Relaxed surfaces of Gd2Mn2Ni5Cu3 (Cmcm)

Miller indices refer to the conventional cell with roughly a = 8.1 Å, b = 10.0 Å, c = 8.6 Å. A slab's termination, or an adsorbate's site, needn't be the most stable one. Unless it was free, the lattice is the bulk crystal's, which may come from another functional.

A (010) slab (18 Cu, 12 Gd, 12 Mn and 30 Ni atoms, net moment 35.6 μB), relaxed in r2SCAN:
72
Lattice="8.0453 0 0 0 8.6047 0 0 0 30.4434" pbc="T T F"
Cu 0 0.028 7.871
Cu 0 4.274 7.871
Mn 4.023 2.151 8.725
Gd 1.934 6.454 9.011
Gd 6.112 6.454 9.011
Ni 1.984 0.818 9.113
Ni 6.061 0.818 9.113
Ni 0 2.151 9.077
Ni 1.984 3.484 9.113
Ni 6.061 3.484 9.113
Cu 4.023 0.001 10.122
Cu 4.023 4.302 10.122
Mn 0 0.023 10.275
Mn 0 4.279 10.275
Ni 2.026 5.06 11.396
Ni 6.019 5.06 11.396
Ni 0 6.454 11.394
Mn 4.023 6.454 11.43
Ni 2.026 7.847 11.396
Ni 6.019 7.847 11.396
Gd 2.09 2.151 11.526
Gd 5.955 2.151 11.526
Cu 4.023 0.025 12.693
Cu 4.023 4.277 12.693
Cu 0 4.359 12.745
Cu 0 8.548 12.745
Mn 0 2.151 13.938
Gd 1.991 6.454 13.931
Gd 6.054 6.454 13.931
Ni 2.014 0.748 14.016
Ni 6.032 0.748 14.016
Ni 4.023 2.151 14.014
Ni 2.014 3.554 14.016
Ni 6.032 3.554 14.016
Cu 0 0 15.222
Mn 4.023 0 15.222
Cu 0 4.302 15.222
Mn 4.023 4.302 15.222
Ni 2.014 5.051 16.427
Ni 6.032 5.051 16.427
Ni 4.023 6.454 16.429
Ni 2.014 7.856 16.427
Ni 6.032 7.856 16.427
Gd 1.991 2.151 16.513
Gd 6.054 2.151 16.513
Mn 0 6.454 16.505
Cu 0 0.057 17.698
Cu 0 4.246 17.698
Cu 4.023 4.327 17.751
Cu 4.023 8.58 17.751
Gd 2.09 6.454 18.918
Gd 5.955 6.454 18.918
Ni 2.026 0.757 19.047
Ni 6.019 0.757 19.047
Ni 0 2.151 19.05
Mn 4.023 2.151 19.013
Ni 2.026 3.545 19.047
Ni 6.019 3.545 19.047
Mn 0 4.325 20.169
Mn 0 8.582 20.169
Cu 4.023 -0.001 20.322
Cu 4.023 4.303 20.322
Ni 1.984 5.121 21.33
Ni 6.061 5.121 21.33
Ni 1.984 7.786 21.33
Ni 6.061 7.786 21.33
Gd 1.934 2.151 21.433
Gd 6.112 2.151 21.433
Ni 0 6.454 21.366
Mn 4.023 6.454 21.718
Cu 0 4.33 22.572
Cu 0 8.577 22.572

A (010) slab (18 Cu, 12 Gd, 12 Mn and 30 Ni atoms, net moment 35.1 μB), relaxed in r2SCAN with the first 24 atoms held:
72
Lattice="8.0453 0 0 0 8.6047 0 0 0 29.2178" pbc="T T F"
Mn 4.023 2.151 12.703
Gd 2.043 6.454 12.724
Gd 6.002 6.454 12.724
Ni 2.014 0.75 12.77
Ni 6.032 0.75 12.77
Ni 0 2.151 12.799
Ni 2.014 3.552 12.77
Ni 6.032 3.552 12.77
Mn 0 0 13.996
Cu 4.023 0 13.996
Mn 0 4.302 13.996
Cu 4.023 4.302 13.996
Ni 2.014 5.052 15.222
Ni 6.032 5.052 15.222
Ni 0 6.454 15.193
Ni 2.014 7.855 15.222
Ni 6.032 7.855 15.222
Gd 2.043 2.151 15.268
Gd 6.002 2.151 15.268
Mn 4.023 6.454 15.289
Cu 4.023 0.049 16.491
Cu 4.023 4.253 16.491
Cu 0 4.352 16.514
Cu 0 8.555 16.514
Mn 0 2.151 7.444
Gd 2.016 6.454 7.848
Gd 6.029 6.454 7.848
Ni 2.026 0.852 7.946
Ni 6.02 0.852 7.946
Ni 2.026 3.45 7.946
Ni 6.02 3.45 7.946
Ni 4.023 2.151 8.009
Cu 0 4.318 8.883
Cu 0 8.589 8.883
Mn 4.023 4.326 8.972
Mn 4.023 8.581 8.972
Ni 2 5.065 10.165
Ni 6.045 5.065 10.165
Mn 0 6.454 10.241
Ni 4.023 6.454 10.18
Ni 2 7.842 10.165
Ni 6.045 7.842 10.165
Gd 1.961 2.151 10.297
Gd 6.084 2.151 10.297
Cu 0 0.033 11.467
Cu 0 4.269 11.467
Cu 4.023 4.36 11.503
Cu 4.023 8.547 11.503
Mn 0 2.151 17.717
Gd 1.958 6.454 17.724
Gd 6.087 6.454 17.724
Ni 2.005 0.757 17.806
Ni 6.04 0.757 17.806
Ni 4.023 2.151 17.824
Ni 2.005 3.545 17.806
Ni 6.04 3.545 17.806
Cu 0 4.326 19.007
Mn 4.023 4.319 18.981
Cu 0 8.581 19.007
Mn 4.023 8.588 18.981
Ni 4.023 6.454 20.136
Gd 2.073 2.151 20.244
Gd 5.972 2.151 20.244
Ni 2.01 5.083 20.227
Ni 6.035 5.083 20.227
Ni 2.01 7.824 20.227
Ni 6.035 7.824 20.227
Mn 0 6.454 20.477
Cu 0 0.221 21.372
Cu 0 4.081 21.372
Cu 4.023 4.364 21.41
Cu 4.023 8.543 21.41

A (021) slab (18 Cu, 12 Gd, 12 Mn and 30 Ni atoms, net moment 32.7 μB), relaxed in r2SCAN with the first 24 atoms held:
72
Lattice="8.0453 0 0 -4.0226 9.9587 0 0 0 26.9548" pbc="T T F"
Ni -2.009 8.796 12.022
Ni 2.009 8.796 12.022
Ni 2.014 3.789 12.069
Ni 6.032 3.789 12.069
Ni 0 0.063 12.702
Mn 4.023 5.033 12.717
Cu 0 7.466 12.716
Mn 4.023 0.014 12.785
Mn 0 2.524 12.751
Cu 4.023 2.524 12.751
Ni 0 4.985 12.8
Cu 4.023 7.54 12.786
Ni 2.014 1.259 13.433
Ni 6.032 1.259 13.433
Ni -2.014 6.211 13.48
Ni 2.014 6.211 13.48
Cu 0 1.213 14.902
Cu 4.023 1.31 14.932
Gd 2.043 3.742 14.933
Gd 6.002 3.742 14.933
Mn 0 6.241 14.917
Cu 4.023 6.241 14.917
Gd -2.043 8.74 14.9
Gd 2.043 8.74 14.9
Ni 2.033 1.3 8.004
Ni 6.012 1.3 8.004
Ni -2.028 6.287 8.043
Ni 2.028 6.287 8.043
Mn 0 2.586 8.185
Mn 4.023 4.939 8.204
Mn 0 7.618 8.151
Cu 0 0.026 8.373
Cu 4.023 0.12 8.546
Cu 0 5.104 8.477
Ni 4.023 2.476 8.561
Ni 4.023 7.437 8.601
Ni 2.011 3.759 8.944
Ni 6.034 3.759 8.944
Ni -2.015 8.768 8.988
Ni 2.015 8.768 8.988
Cu 0 3.787 10.546
Cu 4.023 3.783 10.545
Cu 0 8.718 10.546
Gd 2.034 1.326 10.605
Gd 6.011 1.326 10.605
Gd -1.976 6.26 10.613
Gd 1.976 6.26 10.613
Mn 4.023 8.771 10.575
Ni 2.008 1.26 16.427
Ni 6.037 1.26 16.427
Ni -2.018 6.26 16.367
Ni 2.018 6.26 16.367
Mn 0 9.945 17.045
Mn 0 2.492 17.1
Cu 4.023 4.94 17.071
Cu 0 4.996 17.11
Mn 4.023 7.425 17.129
Ni 0 7.456 17.103
Cu 4.023 9.954 17.092
Ni 4.023 2.436 17.218
Ni -2.014 8.697 17.755
Ni 2.014 8.697 17.755
Ni 2.023 3.695 17.863
Ni 6.023 3.695 17.863
Gd 2.019 1.182 19.118
Gd 6.026 1.182 19.118
Gd -1.918 6.253 19.075
Gd 1.918 6.253 19.075
Cu 0 3.742 19.23
Cu 0 8.706 19.188
Cu 4.023 8.72 19.211
Mn 4.023 3.754 19.285

A (001) slab (12 Cu, 8 Gd, 8 Mn and 20 Ni atoms, net moment 22.5 μB), relaxed in r2SCAN with the first 24 atoms held:
48
Lattice="6.4278 0 0 -1.3928 6.275 0 0 0 31.1881" pbc="T T F"
Ni 0.301 2.334 11.992
Ni 2.821 5.476 11.992
Cu 0 0 12.742
Mn 2.517 3.138 12.742
Cu 0.553 4.714 12.693
Cu 4.482 1.562 12.792
Ni 2.214 0.799 13.492
Ni 4.734 3.941 13.492
Gd 0.246 2.34 14.893
Ni 3.451 2.389 14.893
Mn -0.385 5.466 14.893
Gd 2.804 5.528 14.893
Ni 2.214 0.799 16.295
Ni 4.734 3.941 16.295
Cu 0 0 17.045
Cu 4.482 1.562 16.995
Mn 2.517 3.138 17.045
Cu 0.553 4.714 17.094
Ni 0.301 2.334 17.794
Ni 2.821 5.476 17.794
Gd 2.231 0.748 19.196
Mn 5.42 0.809 19.196
Ni 1.584 3.886 19.196
Gd 4.789 3.935 19.196
Ni 2.272 0.745 8.069
Ni 4.8 3.895 8.069
Mn 2.507 3.146 8.337
Cu 4.498 1.549 8.369
Cu -1.374 6.26 8.429
Cu 0.522 4.738 8.589
Ni 0.282 2.345 9.056
Ni 2.807 5.492 9.056
Gd 2.233 0.763 10.635
Mn 5.432 0.799 10.557
Ni 1.614 3.862 10.575
Gd 4.774 3.93 10.635
Ni 0.306 2.338 20.616
Ni 2.819 5.469 20.616
Mn 2.515 3.14 21.326
Cu 0.553 4.714 21.334
Cu 6.422 0.004 21.378
Cu 4.484 1.559 21.4
Ni 2.208 0.788 22.138
Ni 4.744 3.948 22.138
Gd 0.271 2.354 23.361
Ni 3.403 2.427 23.396
Gd 2.796 5.501 23.361
Mn -0.405 5.483 23.568

A (100) slab (18 Cu, 12 Gd, 12 Mn and 30 Ni atoms, net moment 35 μB), relaxed in r2SCAN with the first 24 atoms held:
72
Lattice="8.6047 0 0 0 10.0269 0 0 0 25.4686" pbc="T T F"
Ni 5.052 1.226 11.747
Ni 7.855 1.226 11.747
Gd 6.454 3.741 11.713
Ni 0.75 3.787 11.742
Ni 3.552 3.787 11.742
Ni 5.052 6.24 11.742
Ni 7.855 6.24 11.742
Gd 2.151 6.286 11.713
Ni 0.75 8.801 11.747
Ni 3.552 8.801 11.747
Gd 2.151 1.272 11.777
Gd 6.454 8.755 11.777
Cu 0 0 13.756
Cu 4.302 0 13.756
Mn 6.454 1.293 13.756
Cu 0.049 2.495 13.756
Cu 4.253 2.495 13.756
Ni 2.151 3.817 13.756
Mn 0 5.013 13.756
Mn 4.302 5.013 13.756
Ni 6.454 6.21 13.756
Cu 4.352 7.532 13.756
Cu 8.555 7.532 13.756
Mn 2.151 8.734 13.756
Gd 2.151 1.355 7.687
Gd 6.454 8.672 7.687
Ni 5.092 1.077 7.785
Ni 7.815 1.077 7.785
Gd 6.454 3.599 7.753
Ni 0.818 3.958 7.782
Ni 3.485 3.958 7.782
Ni 5.12 6.068 7.782
Ni 7.787 6.068 7.782
Gd 2.151 6.428 7.753
Ni 0.79 8.95 7.785
Ni 3.513 8.95 7.785
Ni 6.454 1.23 9.745
Cu 4.334 2.517 9.688
Cu 8.573 2.517 9.688
Mn 2.151 3.741 9.73
Mn 6.454 6.286 9.73
Cu 0.031 7.51 9.688
Cu 4.271 7.51 9.688
Ni 2.151 8.797 9.745
Mn 0 0 9.753
Mn 4.302 0 9.753
Cu 0 5.013 9.764
Cu 4.302 5.013 9.764
Gd 2.151 1.261 15.742
Gd 6.454 8.766 15.742
Ni 5.014 1.187 15.754
Ni 7.893 1.187 15.754
Ni 0.813 3.779 15.783
Ni 3.49 3.779 15.783
Gd 6.454 3.752 15.785
Ni 5.115 6.248 15.783
Ni 7.792 6.248 15.783
Gd 2.151 6.275 15.785
Ni 0.712 8.84 15.754
Ni 3.59 8.84 15.754
Ni 6.454 1.254 17.613
Ni 2.151 8.772 17.613
Cu 4.421 2.553 17.671
Cu 8.486 2.553 17.671
Cu 0 5.013 17.673
Cu 4.302 5.013 17.673
Cu 0.119 7.473 17.671
Cu 4.184 7.473 17.671
Mn 0 0 17.889
Mn 4.302 0 17.889
Mn 2.151 3.667 17.899
Mn 6.454 6.36 17.899

A (011) slab (24 Cu, 16 Gd, 16 Mn and 40 Ni atoms, net moment 44.8 μB), relaxed in r2SCAN with the first 36 atoms held:
96
Lattice="8.0453 0 0 0 13.2128 0 0 0 27.8786" pbc="T T F"
Ni 0 6.114 12.038
Mn 4.023 6.186 11.975
Gd 1.979 12.777 11.988
Gd 6.066 12.777 11.988
Ni 2.009 9.969 12.552
Ni 6.036 9.969 12.552
Cu 0 1.861 12.787
Cu 4.023 1.943 12.847
Cu 0 8.485 12.772
Cu 4.023 8.532 12.862
Ni 2.014 7.049 13.082
Ni 6.032 7.049 13.082
Gd 2.043 4.24 13.645
Gd 6.002 4.24 13.645
Ni 4.023 10.904 13.596
Mn 0 10.831 13.659
Ni 2.009 1.419 14.22
Ni 6.036 1.419 14.22
Cu 0 0 14.449
Mn 4.023 0 14.449
Mn 0 6.606 14.449
Cu 4.023 6.606 14.449
Ni 2.009 11.794 14.679
Ni 6.036 11.794 14.679
Mn 0 2.382 15.24
Ni 4.023 2.309 15.302
Gd 2.043 8.973 15.253
Gd 6.002 8.973 15.253
Ni 2.014 6.164 15.817
Ni 6.032 6.164 15.817
Cu 4.023 4.681 16.037
Cu 0 4.728 16.127
Cu 4.023 11.27 16.052
Cu 0 11.352 16.112
Ni 2.009 3.244 16.347
Ni 6.036 3.244 16.347
Mn 4.023 7.516 7.798
Mn 0 0.86 7.892
Cu 4.023 1.075 7.995
Ni 2.028 8.891 7.973
Ni 6.017 8.891 7.973
Cu 0 7.616 8.055
Ni 1.989 6.364 8.46
Ni 6.056 6.364 8.46
Mn 0 10.133 8.502
Gd 2.015 3.387 8.822
Gd 6.03 3.387 8.822
Ni 4.023 9.808 8.87
Ni 2.009 0.5 9.301
Ni 6.036 0.5 9.301
Cu 4.023 12.279 9.432
Cu 4.023 5.626 9.486
Cu 0 5.68 9.563
Ni 2.014 10.931 9.684
Ni 6.031 10.931 9.684
Cu 0 12.355 9.69
Ni 0 1.558 10.239
Mn 4.023 1.434 10.366
Gd 1.967 8.094 10.446
Gd 6.078 8.094 10.446
Ni 2.017 5.223 10.902
Ni 6.028 5.223 10.902
Cu 0 10.413 11.137
Mn 0 3.813 11.224
Cu 4.023 3.803 11.18
Mn 4.023 10.453 11.172
Ni 2.011 2.391 11.375
Ni 6.034 2.391 11.375
Gd 1.988 0.427 16.858
Gd 6.057 0.427 16.858
Ni 0 7.044 16.913
Mn 4.023 7.017 16.93
Ni 2.012 10.804 17.483
Ni 6.033 10.804 17.483
Mn 4.023 2.797 17.686
Mn 0 9.389 17.66
Cu 4.023 9.418 17.739
Cu 0 2.837 17.754
Ni 2.014 7.983 17.963
Ni 6.031 7.983 17.963
Gd 1.993 5.149 18.493
Gd 6.053 5.149 18.493
Ni 0 11.663 18.626
Mn 4.023 11.799 18.554
Ni 2.013 2.268 19.116
Ni 6.032 2.268 19.116
Cu 0 0.832 19.19
Cu 0 7.537 19.299
Cu 4.023 7.59 19.34
Cu 4.023 0.91 19.401
Ni 1.996 12.752 19.382
Ni 6.05 12.752 19.382
Ni 4.023 3.301 19.93
Gd 1.943 9.939 19.954
Gd 6.102 9.939 19.954
Mn 0 3.102 20.284

A (112) slab (18 Cu, 12 Gd, 12 Mn and 30 Ni atoms, net moment 32.5 μB), relaxed in r2SCAN with the first 27 atoms held:
72
Lattice="6.4278 0 0 2.7857 15.2166 0 0 0 25.8845" pbc="T T F"
Ni 1.694 2.826 11.098
Cu 7.267 11.468 11.238
Cu 5.874 3.915 11.32
Ni 3.606 4.94 11.467
Gd 5.59 7.008 11.748
Mn 2.401 7.059 11.713
Ni 7.52 9.109 12.006
Mn 3.91 2.588 12.17
Mn 5.303 10.196 12.17
Ni 3.087 11.283 12.335
Mn 8.205 13.333 12.628
Gd 5.017 13.384 12.593
Ni 4.214 0.235 12.874
Cu 1.946 1.26 13.021
Cu 3.339 8.924 13.102
Ni 6.127 2.349 13.243
Ni 4.844 4.422 13.521
Gd 1.639 4.462 13.494
Ni 3.606 6.525 13.778
Cu 0 0 13.945
Cu 1.393 7.608 13.945
Ni 5.607 8.692 14.111
Ni 4.37 10.795 14.368
Gd 7.574 10.755 14.396
Ni 3.087 12.867 14.646
Cu 5.874 6.292 14.787
Cu 7.267 13.957 14.868
Cu 5.835 1.415 7.934
Cu 7.326 9.172 7.891
Ni 5.103 10.234 8.08
Mn 3.757 12.256 8.084
Gd 6.994 12.151 8.344
Mn 5.31 7.715 8.5
Mn 3.815 0.155 8.562
Ni 8.869 14.34 8.604
Ni 1.587 1.243 8.938
Mn 6.822 3.404 8.987
Gd 3.637 3.345 9.127
Ni 5.584 5.505 9.514
Cu 3.341 6.481 9.493
Cu 4.705 14.088 9.56
Ni 7.476 7.47 9.705
Gd 3.041 9.625 9.966
Ni 6.253 9.578 9.988
Ni 4.998 11.709 10.209
Cu 1.414 5.176 10.39
Cu 2.782 12.747 10.392
Ni 6.991 13.86 10.529
Ni 2.998 0.765 10.814
Gd 6.127 0.758 10.859
Ni 4.962 14.968 15.053
Gd 4.206 1.813 15.262
Mn 0.987 1.871 15.274
Ni 6.141 3.959 15.557
Mn 3.899 4.988 15.686
Mn 5.293 12.643 15.769
Ni 1.668 6.086 15.905
Gd 3.621 8.225 16.128
Mn 6.774 8.16 16.186
Ni 5.676 10.324 16.369
Cu 3.305 11.273 16.536
Cu 1.915 3.726 16.706
Ni 7.519 12.311 16.686
Gd 2.973 14.469 16.973
Ni 6.28 14.53 16.971
Ni 2.276 1.34 17.197
Cu 6.37 2.369 17.446
Cu 7.875 9.994 17.404
Ni 4.186 3.426 17.507
Gd 6.139 5.471 17.832
Ni 3.04 5.623 17.788
Ni 1.692 7.523 17.982
